Relaxed structures from a DFT study of HF adsorbed on Mo(111)

They can include metastable forms and reference structures, such as a clean host or a free molecule. Learned potentials proposed many of the starting structures, and made any amorphous part.

A slab (FHMo84), relaxed in rev-vdW-DF2 with the first 42 atoms held:
86
Lattice="11.7814 0 0 -5.8907 10.203 0 0 0 25" pbc="T T F"
Mo 9.257 0.486 6
Mo 1.683 1.943 6
Mo 5.891 3.401 6
Mo -1.683 4.859 6
Mo 2.525 6.316 6
Mo 6.732 7.774 6
Mo -0.841 9.231 6
Mo 6.732 0.972 6.909
Mo -0.841 2.429 6.909
Mo 3.366 3.887 6.909
Mo 7.574 5.344 6.909
Mo 0 6.802 6.909
Mo 4.208 8.26 6.909
Mo -3.366 9.717 6.909
Mo 0 0 7.818
Mo 4.208 1.458 7.818
Mo 8.415 2.915 7.818
Mo 0.842 4.373 7.818
Mo 5.049 5.83 7.818
Mo -2.525 7.288 7.818
Mo 1.683 8.745 7.818
Mo 9.257 0.486 8.727
Mo 1.683 1.943 8.727
Mo 5.891 3.401 8.727
Mo -1.683 4.859 8.727
Mo 2.525 6.316 8.727
Mo 6.732 7.774 8.727
Mo -0.841 9.231 8.727
Mo 6.732 0.972 9.636
Mo -0.841 2.429 9.636
Mo 3.366 3.887 9.636
Mo 7.574 5.344 9.636
Mo 0 6.802 9.636
Mo 4.208 8.26 9.636
Mo -3.366 9.717 9.636
Mo 0 0 10.545
Mo 4.208 1.458 10.545
Mo 8.415 2.915 10.545
Mo 0.842 4.373 10.545
Mo 5.049 5.83 10.545
Mo -2.525 7.288 10.545
Mo 1.683 8.745 10.545
Mo 9.256 0.486 11.466
Mo 1.684 1.944 11.465
Mo 5.891 3.401 11.464
Mo -1.682 4.859 11.465
Mo 2.525 6.318 11.466
Mo 6.733 7.774 11.466
Mo -0.84 9.232 11.465
Mo 6.73 0.967 12.407
Mo -0.842 2.424 12.401
Mo 3.367 3.884 12.406
Mo 7.57 5.34 12.405
Mo -0.001 6.8 12.403
Mo 4.205 8.255 12.401
Mo -3.368 9.711 12.402
Mo 4.202 1.456 13.287
Mo 8.411 2.915 13.288
Mo 0.839 4.374 13.286
Mo 5.044 5.831 13.282
Mo -2.529 7.287 13.286
Mo 1.679 8.748 13.29
Mo 5.881 10.2 13.287
Mo 9.243 0.495 14.304
Mo 1.671 1.937 14.295
Mo 5.881 3.407 14.307
Mo -1.681 4.857 14.296
Mo 2.53 6.319 14.299
Mo 6.714 7.765 14.297
Mo -0.848 9.233 14.305
Mo 6.723 0.974 15.036
Mo -0.841 2.425 15.02
Mo 3.354 3.884 15.019
Mo 7.574 5.347 15.018
Mo 0 6.8 15.021
Mo 4.202 8.254 15.024
Mo -3.38 9.705 15.018
Mo 4.186 1.445 15.736
Mo 8.418 2.915 15.737
Mo 0.837 4.37 15.738
Mo -2.532 7.283 15.738
Mo 1.672 8.745 15.743
Mo 5.878 10.198 15.74
Mo 5.032 5.85 15.779
H 5.728 3.792 17.035
F 5.489 4.49 17.698

A slab (FHMo84), relaxed in rev-vdW-DF2 with the first 42 atoms held:
86
Lattice="11.7814 0 0 -5.8907 10.203 0 0 0 25" pbc="T T F"
Mo 9.257 0.486 6
Mo 1.683 1.943 6
Mo 5.891 3.401 6
Mo -1.683 4.859 6
Mo 2.525 6.316 6
Mo 6.732 7.774 6
Mo -0.841 9.231 6
Mo 6.732 0.972 6.909
Mo -0.841 2.429 6.909
Mo 3.366 3.887 6.909
Mo 7.574 5.344 6.909
Mo 0 6.802 6.909
Mo 4.208 8.26 6.909
Mo -3.366 9.717 6.909
Mo 0 0 7.818
Mo 4.208 1.458 7.818
Mo 8.415 2.915 7.818
Mo 0.842 4.373 7.818
Mo 5.049 5.83 7.818
Mo -2.525 7.288 7.818
Mo 1.683 8.745 7.818
Mo 9.257 0.486 8.727
Mo 1.683 1.943 8.727
Mo 5.891 3.401 8.727
Mo -1.683 4.859 8.727
Mo 2.525 6.316 8.727
Mo 6.732 7.774 8.727
Mo -0.841 9.231 8.727
Mo 6.732 0.972 9.636
Mo -0.841 2.429 9.636
Mo 3.366 3.887 9.636
Mo 7.574 5.344 9.636
Mo 0 6.802 9.636
Mo 4.208 8.26 9.636
Mo -3.366 9.717 9.636
Mo 0 0 10.545
Mo 4.208 1.458 10.545
Mo 8.415 2.915 10.545
Mo 0.842 4.373 10.545
Mo 5.049 5.83 10.545
Mo -2.525 7.288 10.545
Mo 1.683 8.745 10.545
Mo 9.257 0.488 11.466
Mo 1.684 1.944 11.466
Mo 5.892 3.402 11.465
Mo -1.684 4.859 11.466
Mo 2.525 6.317 11.465
Mo 6.733 7.774 11.464
Mo -0.841 9.232 11.465
Mo 6.731 0.97 12.403
Mo -0.844 2.425 12.4
Mo 3.364 3.881 12.402
Mo 7.571 5.34 12.407
Mo -0.001 6.797 12.401
Mo 4.208 8.257 12.406
Mo -3.37 9.713 12.406
Mo 11.776 0.001 13.282
Mo 4.204 1.456 13.286
Mo 8.411 2.918 13.29
Mo 0.832 4.37 13.287
Mo 5.043 5.829 13.287
Mo -2.529 7.288 13.288
Mo 1.681 8.746 13.286
Mo 9.262 0.489 14.299
Mo 1.665 1.935 14.297
Mo 5.884 3.402 14.304
Mo -1.697 4.868 14.304
Mo 2.512 6.31 14.295
Mo 6.722 7.78 14.307
Mo -0.84 9.23 14.297
Mo 6.732 0.969 15.021
Mo -0.848 2.425 15.024
Mo 3.352 3.875 15.018
Mo 7.564 5.347 15.035
Mo 0 6.798 15.021
Mo 4.195 8.257 15.019
Mo -3.366 9.72 15.018
Mo 4.2 1.453 15.738
Mo 8.404 2.915 15.743
Mo 0.828 4.368 15.74
Mo 5.028 5.818 15.736
Mo -2.522 7.287 15.737
Mo 1.679 8.742 15.738
Mo 11.764 0.021 15.778
H 6.552 8.167 17.035
F 6.324 8.868 17.698

A slab (FHMo84), relaxed in rev-vdW-DF2 with the first 42 atoms held:
86
Lattice="11.7814 0 0 -5.8907 10.203 0 0 0 25" pbc="T T F"
Mo 9.257 0.486 6
Mo 1.683 1.943 6
Mo 5.891 3.401 6
Mo -1.683 4.859 6
Mo 2.525 6.316 6
Mo 6.732 7.774 6
Mo -0.841 9.231 6
Mo 6.732 0.972 6.909
Mo -0.841 2.429 6.909
Mo 3.366 3.887 6.909
Mo 7.574 5.344 6.909
Mo 0 6.802 6.909
Mo 4.208 8.26 6.909
Mo -3.366 9.717 6.909
Mo 0 0 7.818
Mo 4.208 1.458 7.818
Mo 8.415 2.915 7.818
Mo 0.842 4.373 7.818
Mo 5.049 5.83 7.818
Mo -2.525 7.288 7.818
Mo 1.683 8.745 7.818
Mo 9.257 0.486 8.727
Mo 1.683 1.943 8.727
Mo 5.891 3.401 8.727
Mo -1.683 4.859 8.727
Mo 2.525 6.316 8.727
Mo 6.732 7.774 8.727
Mo -0.841 9.231 8.727
Mo 6.732 0.972 9.636
Mo -0.841 2.429 9.636
Mo 3.366 3.887 9.636
Mo 7.574 5.344 9.636
Mo 0 6.802 9.636
Mo 4.208 8.26 9.636
Mo -3.366 9.717 9.636
Mo 0 0 10.545
Mo 4.208 1.458 10.545
Mo 8.415 2.915 10.545
Mo 0.842 4.373 10.545
Mo 5.049 5.83 10.545
Mo -2.525 7.288 10.545
Mo 1.683 8.745 10.545
Mo 9.258 0.487 11.465
Mo 1.684 1.944 11.464
Mo 5.891 3.401 11.465
Mo -1.683 4.861 11.466
Mo 2.525 6.317 11.466
Mo 6.733 7.775 11.465
Mo -0.842 9.232 11.466
Mo 6.731 0.967 12.401
Mo -0.841 2.426 12.406
Mo 3.362 3.883 12.405
Mo 7.573 5.342 12.403
Mo -0.003 6.798 12.401
Mo 4.205 8.254 12.402
Mo -3.369 9.713 12.407
Mo 4.203 1.458 13.288
Mo 8.413 2.916 13.286
Mo 0.836 4.374 13.282
Mo 5.045 5.829 13.286
Mo -2.528 7.291 13.29
Mo 1.673 8.743 13.287
Mo 5.885 10.202 13.287
Mo 9.244 0.479 14.295
Mo 1.673 1.95 14.307
Mo 5.892 3.4 14.297
Mo -1.678 4.862 14.299
Mo 2.506 6.308 14.297
Mo 6.726 7.775 14.305
Mo -0.855 9.241 14.304
Mo 6.732 0.968 15.021
Mo -0.854 2.427 15.019
Mo 3.366 3.89 15.018
Mo 7.573 5.342 15.021
Mo -0.006 6.797 15.024
Mo 4.193 8.248 15.018
Mo -3.376 9.72 15.035
Mo 4.21 1.458 15.737
Mo 8.41 2.912 15.738
Mo 5.041 5.826 15.738
Mo -2.535 7.288 15.742
Mo 1.67 8.741 15.74
Mo 5.869 10.191 15.736
Mo 0.825 4.393 15.779
H 1.516 2.336 17.035
F 1.277 3.033 17.698
